Relaxed structures from a DFT study of these cases:
- a Zn vacancy with added 2 H near the interface of amorphous Al2O3 on amorphous InGaZn4O7
- a Zn vacancy near the interface of amorphous Al2O3 on amorphous InGaZn4O7

They can include metastable forms and reference structures, such as a clean host or a free molecule. Learned potentials proposed many of the starting structures, and made any amorphous part.

A periodic cell (Al52Ga11H2In11O155Zn43, charge +4), relaxed in r2SCAN:
274
Lattice="11 0 0 0 11 0 0 0 25.5228" pbc="T T T"
O 2.195 0.304 0.068
Al 3.633 1.341 0.059
Zn 3.597 4.34 0.078
Zn 0.575 1.34 0.183
O 5.542 3.889 0.173
Zn 2.41 6.835 0.178
O 8.585 7.76 0.21
Al 10.695 4.594 0.357
Zn 10.565 7.9 0.444
Zn 5.114 8.654 0.388
Ga 6.668 0.509 0.498
In 7.564 5.835 0.647
O 7.013 9.734 0.603
O 3.221 8.779 0.77
Zn 8.636 2.332 1.394
O 3.021 5.597 1.453
O 6.038 7.214 1.474
O 3.978 1.883 1.717
O 10.44 1.575 1.831
O 6.904 1.367 2.115
O 7.778 4.019 2.059
O 0.829 7.632 2.133
In 7.762 8.477 2.138
O 10.854 4.497 2.16
In 5.739 3.198 2.252
Zn 4.483 6.513 2.392
Zn 1.355 5.759 2.539
Zn 2.363 8.853 2.57
O 8.722 6.66 2.675
Zn 10.705 10.906 2.743
Ga 3.061 0.959 3.033
O 9.542 9.391 3.012
O 1.685 10.666 3.033
Zn 0.334 2.797 3.16
O 4.883 4.858 3.346
Zn 10.453 7.657 3.529
In 8.947 4.825 3.646
O 3.81 7.907 3.638
O 6.967 9.636 3.707
Zn 6.332 0.617 3.831
O 2.159 2.412 3.831
O 4.404 10.995 3.858
O 5.584 2.467 4.354
O 1.942 5.497 4.447
Zn 5.276 8.942 4.428
In 3.389 3.879 4.637
Ga 8.693 10.017 4.642
O 10.195 3.369 4.729
O 10.315 0.186 4.806
Zn 5.754 5.753 4.843
O 0.965 8.409 4.88
Zn 1.123 10.366 5.019
O 9.948 6.345 5.126
Zn 2.637 7.318 5.098
O 7.569 5.019 5.303
O 7.717 0.459 5.407
O 6.359 7.381 5.618
Zn 4.282 0.501 5.723
In 0.385 4.833 5.743
Zn 9.448 1.554 5.924
Ga 8.153 6.875 5.939
O 8.911 8.685 5.91
In 6.462 3.221 6.124
O 4.655 4.617 6.081
O 2.428 0.176 6.211
O 5.093 9.741 6.204
In 10.795 8.002 6.583
O 1.827 3.555 6.65
O 3.333 7.713 6.887
Zn 6.656 10.763 6.913
O 5.412 1.423 7.048
Zn 1.503 1.628 6.974
O 8.216 2.461 7.136
Zn 5.372 8.147 7.279
O 0.598 6.187 7.427
Zn 2.773 9.57 7.45
O 10.695 1.429 7.586
O 0.817 9.348 7.721
O 8.679 6.868 7.813
Zn 4.662 5.068 7.956
O 6.246 3.98 8.172
Zn 2.344 6.782 8.252
O 6.676 9.522 8.428
Ga 1.997 3.786 8.509
Zn 4.225 1.165 8.576
Zn 9.745 2.839 8.563
O 5.658 6.686 8.551
Zn 6.978 2.283 8.741
Zn 7.308 5.542 8.72
Zn 0.046 10.813 8.669
Zn 10.261 5.666 8.795
O 2.532 2.051 8.887
O 3.833 10.277 8.949
O 3.124 5.09 9.119
In 8.335 8.512 9.181
O 8.79 4.481 9.292
O 0.391 3.969 9.365
O 9.498 10.127 9.692
O 5.692 1.367 9.921
O 2.362 7.668 9.912
O 8.527 2.044 10.013
Zn 5.668 10.217 10.102
O 10.433 6.933 10.347
O 1.106 10.937 10.349
Zn 5.414 7.204 10.383
O 7.488 7.138 10.521
In 2.83 9.571 10.709
Ga 8.543 0.383 10.783
In 2.173 1.674 11
H 9.927 6.32 10.959
Ga 8.407 3.671 11.08
Ga 1.109 7.222 11.138
O 4.769 8.805 11.232
O 6.59 3.925 11.299
Zn 0.46 4.326 11.334
Zn 3.474 5.069 11.253
O 7.187 10.329 11.316
Ga 5.427 2.472 11.373
H 7.917 7.127 11.393
O 3.715 3.158 11.469
Zn 10.787 10.06 11.562
O 9.658 4.865 11.741
O 3.498 0.268 11.812
O 4.935 6.129 11.961
O 1.172 8.812 12.047
O 9.809 0.585 12.083
O 1.708 5.722 12.066
O 0.791 2.654 12.195
O 9.519 8.974 12.663
O 8.415 2.628 12.835
Zn 6.496 5.287 12.774
Zn 4.768 7.845 13.009
Zn 7.734 9.609 13.037
O 5.634 1.621 13.099
Ga 10.182 2.112 13.164
Al 4.141 0.509 13.411
Zn 9.66 5.384 13.631
O 7.97 6.246 13.593
O 3.004 7.531 13.847
Zn 10.995 8.591 13.78
Al 2.002 6.054 14.01
Ga 7.108 2.396 14.109
Zn 1.607 2.658 14.149
Zn 4.329 3.242 14.081
O 6.383 8.373 14.077
O 2.745 4.413 14.206
O 0.203 6.687 14.183
O 3.217 1.64 14.294
O 10.463 3.776 14.33
O 6.178 4.056 14.33
O 4.245 9.964 14.331
O 0.175 1.262 14.414
O 7.198 10.708 14.584
O 1.267 9.649 14.843
Al 2.874 8.909 14.946
Al 7.57 7.31 14.951
Al 5.805 9.801 15.267
Al 0.354 0.003 15.551
O 7.826 1.919 15.75
O 9.063 7.794 15.808
O 1.784 5.988 15.922
O 9.708 10.398 15.931
Al 8.141 0.205 15.969
O 4.33 5.697 16.011
Al 0.154 6.715 16.026
Al 10.729 3.775 16.06
Al 2.917 4.453 16.115
Al 5.896 4.773 16.058
O 1.469 3.252 16.219
O 4.572 3.266 16.157
O 6.699 6.425 16.18
O 5.327 0.174 16.55
O 10.12 5.408 16.58
O 3.184 8.373 16.588
O 6.433 8.938 16.69
O 7.412 4.197 16.973
O 0.324 8.191 17.042
Al 9.711 8.951 16.967
O 0.852 0.569 17.073
Al 4.83 1.793 17.107
O 9.844 2.891 17.24
Al 3.53 6.534 17.413
Al 1.61 2.026 17.53
Al 7.959 2.538 17.521
Al 8.625 5.331 17.583
O 7.744 0.075 17.716
Al 6.422 7.482 17.785
Al 1.901 8.642 17.831
O 3.271 1.542 17.922
O 3.035 4.756 17.901
Al 6.101 10.276 17.984
O 6.164 2.374 18.184
O 5.036 6.549 18.431
O 7.808 6.609 18.499
O 2.417 7.194 18.627
O 9.462 9.445 18.653
O 2.201 10.061 18.794
O 1.103 2.972 18.916
O 8.789 1.93 19.099
Al 10.211 3.084 19.122
O 9.196 4.589 19.132
O 5.961 8.83 19.058
Al 8.946 0.164 19.244
Al 3.333 0.352 19.242
O 5.1 0.164 19.319
Al 2.518 4.205 19.498
Al 5.756 3.116 19.719
O 3.951 3.129 20.09
O 6.469 4.716 20.051
O 1.135 5.303 20.075
Al 5.196 5.946 20.091
O 0.716 8.419 20.115
Al 9.983 8.526 20.056
Al 8.173 5.624 20.171
O 10.673 0.264 20.255
Al 2.007 6.972 20.336
O 9.276 7.029 20.449
Al 1.173 10.153 20.413
O 3.569 5.59 20.633
Al 5.037 8.66 20.567
O 7.755 10.814 20.551
O 2.45 0.421 20.776
Al 6.111 0.364 20.879
O 10.553 3.031 20.951
O 3.296 8.358 20.959
O 5.915 2.093 21.145
O 5.853 7.177 21.194
Al 0.576 4.37 21.436
Al 10.751 1.431 21.68
O 9.525 9.2 21.65
O 5.291 9.998 21.661
Al 4.269 2.649 21.846
O 8.389 5.557 22.035
O 2.195 3.783 22.07
O 1.827 6.648 22.142
Al 9.017 7.313 22.191
Al 8.405 10.496 22.229
O 0.963 10.062 22.346
O 9.239 1.135 22.523
Al 3.293 5.355 22.517
Al 2.363 0.323 22.57
Al 2.956 8.11 22.732
O 3.97 1.16 22.763
O 4.721 4.106 22.814
O 6.837 0.339 22.988
O 1.078 1.611 22.952
O 10.802 4.82 22.981
O 7.635 7.944 23.027
Al 5.969 7.248 23.095
O 4.198 6.871 23.16
O 10.424 7.501 23.281
O 7.562 3.398 23.404
Al 8.97 4.587 23.351
Al 10.618 9.32 23.369
Al 5.076 10.58 23.392
Al 7.904 1.676 23.544
O 3.257 9.867 23.503
Al 0.791 6.366 23.647
Al 1.654 3.262 23.785
O 8.969 9.957 23.904
Al 6.048 4.23 23.995
O 2.317 5.122 24.123
O 5.765 8.888 24.108
O 6.514 5.902 24.226
O 1.918 7.891 24.209
Al 7.719 8.893 24.572
O 3.027 2.722 24.767
Al 2.133 9.571 25.032
O 5.062 0.416 25.096
O 0.411 3.174 25.122
O 9.087 4.755 25.137
O 0.306 9.549 25.089
O 8.036 1.486 25.271
O 0.382 6.153 25.442

A periodic cell (Al52Ga11H2In11O155Zn43), relaxed in r2SCAN:
274
Lattice="11 0 0 0 11 0 0 0 25.5228" pbc="T T T"
O 2.175 0.319 0.011
Zn 3.564 4.394 0.04
Al 3.616 1.352 0.052
Zn 0.547 1.326 0.194
O 5.516 3.89 0.172
O 8.556 7.75 0.175
Al 10.678 4.579 0.348
Zn 2.253 6.959 0.369
Zn 10.516 7.903 0.426
Zn 5.085 8.635 0.382
Ga 6.645 0.502 0.513
O 7.003 9.731 0.586
In 7.555 5.811 0.657
O 3.206 8.837 0.796
Zn 8.619 2.307 1.43
O 2.997 5.598 1.443
O 6.014 7.193 1.434
O 3.958 1.872 1.71
O 10.424 1.554 1.835
O 6.875 1.363 2.127
O 7.76 3.987 2.072
O 10.854 4.472 2.139
O 0.874 7.599 2.086
In 7.749 8.447 2.119
In 5.699 3.192 2.274
Zn 4.467 6.511 2.388
Zn 1.357 5.698 2.579
O 8.715 6.606 2.583
Zn 2.364 8.884 2.638
Zn 10.719 10.892 2.793
O 9.542 9.359 2.961
O 1.675 10.674 3.048
Ga 3.054 0.948 3.054
Zn 0.34 2.777 3.158
O 4.886 4.875 3.335
Zn 10.482 7.667 3.512
In 8.945 4.819 3.65
O 3.804 7.896 3.631
O 6.953 9.559 3.664
Zn 6.314 0.599 3.844
O 2.164 2.429 3.803
O 4.407 10.969 3.817
O 5.474 2.498 4.386
O 1.959 5.462 4.444
Zn 5.266 8.94 4.458
Ga 8.653 10.005 4.607
O 10.21 3.369 4.7
In 3.433 3.838 4.673
O 10.289 0.153 4.793
O 0.958 8.373 4.826
Zn 5.752 5.753 4.85
O 9.961 6.311 5.068
Zn 2.636 7.285 5.096
Zn 1.055 10.331 5.177
O 7.576 5.016 5.297
O 7.662 0.416 5.361
O 6.368 7.378 5.612
Zn 4.315 0.526 5.692
In 0.395 4.811 5.741
O 8.932 8.644 5.824
Zn 9.449 1.55 5.919
Ga 8.148 6.87 5.937
O 4.65 4.67 6.098
O 2.463 0.241 6.166
In 6.458 3.211 6.158
O 5.044 9.741 6.217
O 1.86 3.572 6.648
In 10.788 7.973 6.568
O 3.314 7.685 6.857
Zn 6.641 10.765 6.915
O 5.421 1.432 7.043
Zn 1.541 1.637 7.023
O 8.22 2.465 7.116
Zn 5.402 8.143 7.29
O 0.593 6.179 7.406
Zn 2.873 9.587 7.387
O 0.823 9.491 7.457
O 10.729 1.458 7.585
O 8.728 6.905 7.792
Zn 4.69 5.107 7.984
O 6.229 3.979 8.175
Zn 2.358 6.778 8.234
O 6.731 9.555 8.429
Zn 9.721 2.839 8.53
Ga 2.024 3.811 8.515
Zn 4.255 1.154 8.58
O 5.703 6.711 8.588
Zn 7.324 5.539 8.707
Zn 0.095 10.824 8.65
Zn 6.995 2.297 8.757
Zn 10.277 5.657 8.816
O 2.584 2.09 8.876
O 3.871 10.27 8.923
O 3.137 5.122 9.134
In 8.35 8.537 9.21
O 8.803 4.484 9.279
O 0.423 3.985 9.369
O 9.543 10.145 9.671
O 2.282 7.737 9.835
O 5.703 1.37 9.931
O 8.549 2.059 10.027
Zn 5.706 10.228 10.116
O 10.463 6.947 10.331
O 1.185 10.948 10.267
Zn 5.482 7.23 10.419
O 7.547 7.187 10.588
In 2.848 9.596 10.689
Ga 8.605 0.401 10.824
In 2.167 1.668 10.985
H 9.939 6.362 10.954
Ga 8.435 3.693 11.078
Ga 1.133 7.252 11.147
O 4.768 8.815 11.243
O 6.61 3.929 11.297
Zn 0.484 4.347 11.341
Zn 3.495 5.071 11.272
O 7.23 10.358 11.33
Ga 5.444 2.475 11.376
H 7.996 7.272 11.45
O 3.731 3.162 11.478
Zn 10.779 10 11.498
O 9.686 4.887 11.736
O 3.523 0.296 11.806
O 4.951 6.124 11.97
O 9.892 0.606 12.08
O 1.738 5.745 12.065
O 1.241 8.816 12.064
O 0.828 2.679 12.202
O 9.479 8.841 12.621
Zn 6.521 5.298 12.77
O 8.428 2.668 12.857
Zn 4.759 7.839 13.009
Zn 7.794 9.584 13.04
O 5.653 1.627 13.108
Ga 10.195 2.107 13.147
Al 4.148 0.531 13.409
Zn 9.689 5.418 13.619
O 7.97 6.212 13.639
Zn 10.979 8.611 13.722
O 3.023 7.535 13.879
Al 2.017 6.077 14.043
Ga 7.117 2.436 14.109
Zn 4.322 3.261 14.069
O 6.353 8.332 14.112
Zn 1.604 2.681 14.155
O 2.745 4.435 14.23
O 0.235 6.696 14.209
O 3.218 1.654 14.291
O 10.488 3.806 14.329
O 6.168 4.069 14.333
O 4.238 9.984 14.325
O 0.162 1.309 14.453
O 7.206 10.654 14.601
O 1.248 9.657 14.833
Al 2.858 8.933 14.933
Al 7.58 7.297 14.964
Al 5.795 9.763 15.249
Al 0.36 0.024 15.55
O 7.796 1.902 15.759
O 9.054 7.83 15.835
Al 8.128 0.194 15.971
O 4.346 5.713 16.011
O 1.812 6.019 15.978
Al 0.166 6.72 16.039
O 9.712 10.432 15.959
Al 10.72 3.79 16.054
Al 2.958 4.45 16.142
Al 5.892 4.79 16.051
O 1.47 3.277 16.235
O 4.575 3.262 16.161
O 6.83 6.386 16.257
O 5.316 0.172 16.549
O 10.091 5.429 16.581
O 3.185 8.425 16.584
O 6.354 8.911 16.707
O 7.379 4.162 16.982
Al 9.731 8.974 16.966
O 0.902 0.543 17.063
Al 4.825 1.794 17.099
O 0.331 8.199 17.062
O 9.844 2.877 17.22
Al 3.508 6.51 17.406
Al 1.597 2.019 17.511
Al 7.956 2.544 17.517
Al 8.523 5.397 17.517
O 7.728 0.025 17.721
Al 6.416 7.473 17.803
Al 1.92 8.665 17.818
O 3.268 1.554 17.932
O 3.057 4.743 17.928
Al 6.068 10.258 17.97
O 6.157 2.335 18.203
O 5.016 6.574 18.445
O 7.776 6.618 18.583
O 2.416 7.213 18.628
O 9.473 9.435 18.669
O 2.205 10.043 18.84
O 1.084 2.953 18.917
O 8.786 1.911 19.086
Al 10.191 3.092 19.082
O 9.16 4.587 19.078
O 5.983 8.839 19.088
Al 8.931 0.149 19.232
Al 3.308 0.36 19.241
O 5.067 0.141 19.319
Al 2.495 4.19 19.476
Al 5.732 3.103 19.714
O 3.93 3.112 20.102
O 6.445 4.695 20.057
O 1.129 5.303 20.074
Al 8.182 5.627 20.146
Al 5.186 5.938 20.083
Al 9.994 8.506 20.064
O 0.721 8.415 20.159
O 10.667 0.256 20.268
Al 2.016 6.971 20.335
Al 1.174 10.148 20.422
O 9.347 6.988 20.476
O 3.564 5.587 20.643
Al 5.034 8.651 20.573
O 7.748 10.821 20.558
Al 6.09 0.348 20.839
O 2.439 0.431 20.792
O 10.52 3.04 20.937
O 3.304 8.347 20.987
O 5.896 2.069 21.145
O 5.847 7.165 21.197
Al 0.559 4.368 21.423
O 9.508 9.19 21.648
Al 10.733 1.44 21.664
O 5.297 9.996 21.666
Al 4.249 2.632 21.843
O 8.36 5.548 22.028
O 2.175 3.765 22.052
O 1.825 6.647 22.148
Al 9.023 7.297 22.195
Al 8.396 10.492 22.229
O 0.95 10.066 22.367
O 9.229 1.134 22.53
Al 3.277 5.34 22.51
Al 2.344 0.321 22.583
O 3.953 1.153 22.779
O 4.704 4.082 22.818
Al 2.966 8.076 22.757
O 1.057 1.616 22.941
O 6.836 0.323 23.021
O 10.78 4.816 22.97
O 7.627 7.935 23.015
Al 5.966 7.22 23.086
O 4.202 6.831 23.171
Al 8.948 4.58 23.34
O 10.428 7.497 23.289
O 7.546 3.378 23.404
Al 10.611 9.315 23.377
Al 5.069 10.575 23.391
O 3.254 9.852 23.502
Al 7.898 1.661 23.563
Al 0.812 6.359 23.664
Al 1.637 3.263 23.776
O 8.96 9.95 23.901
Al 6.032 4.215 23.999
O 2.273 5.093 24.098
O 5.75 8.87 24.101
O 6.525 5.879 24.213
O 1.933 7.869 24.24
Al 7.695 8.891 24.557
O 3.012 2.737 24.768
Al 2.119 9.572 25.024
O 5.045 0.418 25.095
O 0.386 3.157 25.11
O 9.068 4.732 25.128
O 0.293 9.547 25.096
O 8.021 1.481 25.291
O 0.339 6.145 25.434

A periodic cell (Al52Ga11H2In11O155Zn43), relaxed in r2SCAN:
274
Lattice="11 0 0 0 11 0 0 0 25.5228" pbc="T T T"
O 2.174 0.316 0.016
Zn 3.571 4.394 0.041
Al 3.615 1.348 0.065
Zn 0.547 1.324 0.192
O 5.518 3.881 0.172
O 8.561 7.755 0.171
Al 10.674 4.578 0.345
Zn 2.254 6.957 0.369
Zn 10.517 7.904 0.43
Zn 5.086 8.627 0.381
Ga 6.639 0.493 0.519
O 6.999 9.723 0.589
In 7.557 5.808 0.66
O 3.207 8.834 0.797
Zn 8.629 2.275 1.44
O 3.004 5.597 1.441
O 6.012 7.189 1.43
O 3.975 1.841 1.727
O 10.434 1.528 1.84
O 6.885 1.334 2.142
O 7.767 3.955 2.065
O 10.861 4.459 2.134
O 0.884 7.588 2.088
In 7.757 8.439 2.12
In 5.713 3.167 2.278
Zn 4.479 6.492 2.393
Zn 1.365 5.685 2.575
O 8.689 6.575 2.553
Zn 2.385 8.864 2.648
Zn 10.744 10.87 2.808
O 9.56 9.335 2.968
Ga 3.083 0.921 3.084
O 1.699 10.651 3.067
Zn 0.353 2.758 3.152
O 4.888 4.846 3.332
Zn 10.507 7.654 3.522
In 8.954 4.797 3.631
O 3.827 7.879 3.641
O 6.977 9.54 3.681
O 2.175 2.405 3.808
Zn 6.342 0.572 3.872
O 4.431 10.943 3.858
O 5.498 2.468 4.396
O 1.97 5.442 4.438
Zn 5.297 8.903 4.49
Ga 8.679 9.976 4.623
O 10.217 3.344 4.687
In 3.435 3.817 4.674
O 10.315 0.127 4.804
Zn 5.756 5.723 4.847
O 0.981 8.355 4.834
O 9.97 6.288 5.028
Zn 2.655 7.261 5.102
Zn 1.086 10.312 5.2
O 7.584 4.985 5.277
O 7.692 0.375 5.402
O 6.378 7.345 5.608
Zn 4.373 0.476 5.743
In 0.397 4.79 5.724
O 8.954 8.604 5.832
Zn 9.467 1.53 5.923
Ga 8.16 6.833 5.927
In 6.481 3.191 6.148
O 4.653 4.642 6.097
O 2.505 0.219 6.189
O 5.114 9.701 6.259
O 1.853 3.548 6.642
In 10.812 7.953 6.572
O 3.327 7.671 6.86
Zn 1.55 1.607 7.026
Zn 6.724 10.67 6.981
O 5.496 1.379 7.092
O 8.252 2.481 7.112
Zn 5.458 8.103 7.327
O 0.603 6.15 7.379
Zn 2.88 9.552 7.415
O 0.823 9.494 7.451
O 10.737 1.454 7.596
O 8.698 6.803 7.77
Zn 4.679 5.064 7.989
O 6.231 3.943 8.165
Zn 2.358 6.77 8.234
Zn 9.706 2.833 8.534
Ga 2.002 3.799 8.502
O 6.858 9.439 8.491
Zn 4.247 1.122 8.586
O 5.684 6.659 8.611
Zn 6.958 2.224 8.711
Zn 7.316 5.5 8.671
Zn 0.081 10.812 8.656
Zn 10.264 5.677 8.822
O 2.584 2.085 8.873
O 3.893 10.237 8.938
O 3.117 5.105 9.126
In 8.528 8.384 9.341
O 0.401 3.988 9.371
O 8.786 4.471 9.351
O 9.541 10.153 9.704
O 2.272 7.732 9.831
O 5.675 1.362 9.942
O 8.51 2.027 10.01
Zn 5.74 10.158 10.089
O 10.334 7.074 10.165
O 1.184 10.956 10.266
Zn 5.469 7.216 10.429
O 7.496 7.154 10.69
In 2.84 9.579 10.708
Ga 8.567 0.376 10.82
In 2.151 1.673 10.981
Ga 8.344 3.639 11.049
Ga 0.949 7.307 11.018
H 9.593 5.771 11.189
O 6.548 3.937 11.304
Zn 0.518 4.373 11.319
Zn 3.426 5.116 11.251
O 4.755 8.805 11.251
Ga 5.384 2.479 11.361
O 7.174 10.401 11.383
O 3.678 3.189 11.48
Zn 10.764 10.042 11.504
H 7.926 7.266 11.558
O 9.644 4.95 11.743
O 3.496 0.303 11.815
O 1.647 5.819 12.015
O 4.894 6.123 11.987
O 1.188 8.813 12.032
O 9.835 0.619 12.102
O 0.775 2.7 12.175
O 9.446 8.859 12.627
O 8.428 2.755 12.834
Zn 6.476 5.324 12.766
Zn 4.729 7.847 13.011
O 5.632 1.658 13.107
Ga 10.173 2.117 13.139
Zn 7.766 9.598 13.054
Al 4.129 0.553 13.411
O 7.939 6.239 13.638
Zn 9.66 5.482 13.709
Zn 10.966 8.635 13.7
O 2.989 7.568 13.874
Zn 4.298 3.297 14.049
Al 1.978 6.116 14.007
Ga 7.097 2.47 14.087
Zn 1.585 2.715 14.136
O 6.313 8.346 14.121
O 2.712 4.474 14.197
O 0.205 6.728 14.223
O 3.194 1.688 14.275
O 10.469 3.848 14.308
O 6.152 4.096 14.327
O 4.212 10.013 14.335
O 0.14 1.352 14.459
O 7.177 10.667 14.606
O 1.226 9.687 14.817
Al 2.834 8.96 14.933
Al 7.545 7.325 14.97
Al 5.765 9.783 15.256
Al 0.342 0.049 15.54
O 7.795 1.927 15.727
O 9.015 7.858 15.841
Al 8.11 0.216 15.96
Al 10.704 3.807 16.04
Al 5.873 4.807 16.049
O 4.33 5.735 16.001
O 1.799 6.039 15.969
O 9.696 10.457 15.952
O 4.555 3.283 16.145
Al 2.935 4.482 16.124
Al 0.165 6.74 16.051
O 1.454 3.3 16.218
O 6.813 6.399 16.262
O 5.298 0.193 16.551
O 10.071 5.449 16.565
O 3.161 8.446 16.582
O 6.33 8.929 16.711
O 7.367 4.175 16.968
Al 9.711 8.998 16.959
O 0.894 0.563 17.05
Al 4.808 1.818 17.091
O 0.312 8.223 17.06
O 9.831 2.892 17.206
Al 3.495 6.529 17.402
Al 1.588 2.041 17.497
Al 7.946 2.559 17.504
Al 8.501 5.417 17.508
O 7.714 0.053 17.711
Al 6.402 7.494 17.809
Al 1.903 8.684 17.823
O 3.255 1.574 17.927
O 3.042 4.761 17.915
Al 6.054 10.28 17.973
O 6.144 2.356 18.191
O 5.001 6.592 18.444
O 7.76 6.633 18.584
O 2.399 7.227 18.624
O 9.457 9.455 18.665
O 2.194 10.064 18.839
O 1.071 2.972 18.902
O 8.777 1.93 19.076
Al 10.182 3.109 19.074
O 9.15 4.603 19.064
O 5.974 8.858 19.091
Al 8.92 0.168 19.229
Al 3.297 0.382 19.24
O 5.057 0.161 19.321
Al 2.488 4.204 19.465
Al 5.721 3.113 19.709
O 6.437 4.706 20.05
O 3.919 3.123 20.094
O 1.124 5.311 20.074
Al 8.176 5.639 20.141
Al 5.178 5.949 20.08
Al 9.982 8.521 20.058
O 0.71 8.429 20.151
O 10.657 0.27 20.265
Al 2.008 6.981 20.335
Al 1.164 10.163 20.422
O 9.339 7.001 20.469
O 3.557 5.595 20.64
Al 5.025 8.662 20.574
O 7.74 10.838 20.555
O 2.428 0.447 20.792
Al 6.081 0.362 20.847
O 10.516 3.05 20.93
O 3.295 8.354 20.985
O 5.883 2.084 21.141
O 5.841 7.175 21.194
Al 0.56 4.372 21.424
O 9.498 9.199 21.644
Al 10.727 1.451 21.664
O 5.287 10.005 21.665
Al 4.233 2.643 21.839
O 8.36 5.553 22.021
O 2.176 3.766 22.053
O 1.821 6.652 22.148
Al 9.021 7.304 22.19
Al 8.391 10.503 22.225
O 0.942 10.074 22.364
O 9.224 1.144 22.53
Al 3.274 5.345 22.51
Al 2.337 0.327 22.584
O 3.946 1.162 22.777
O 4.699 4.088 22.819
Al 2.961 8.081 22.757
O 1.051 1.622 22.942
O 6.829 0.333 23.012
O 10.777 4.821 22.968
O 7.625 7.934 23.016
Al 5.963 7.224 23.086
O 4.198 6.838 23.168
Al 8.944 4.586 23.336
O 10.427 7.504 23.283
O 7.543 3.382 23.402
Al 10.605 9.322 23.377
Al 5.062 10.58 23.392
O 3.247 9.857 23.501
Al 7.892 1.666 23.566
Al 0.808 6.363 23.663
Al 1.637 3.265 23.782
O 8.953 9.957 23.898
Al 6.028 4.216 23.999
O 2.272 5.093 24.098
O 5.747 8.874 24.098
O 6.519 5.88 24.213
O 1.93 7.87 24.241
Al 7.695 8.892 24.557
O 3.005 2.735 24.785
Al 2.117 9.571 25.029
O 5.043 0.419 25.094
O 0.379 3.155 25.108
O 9.066 4.738 25.122
O 0.29 9.55 25.095
O 8.011 1.477 25.293
O 0.336 6.146 25.433
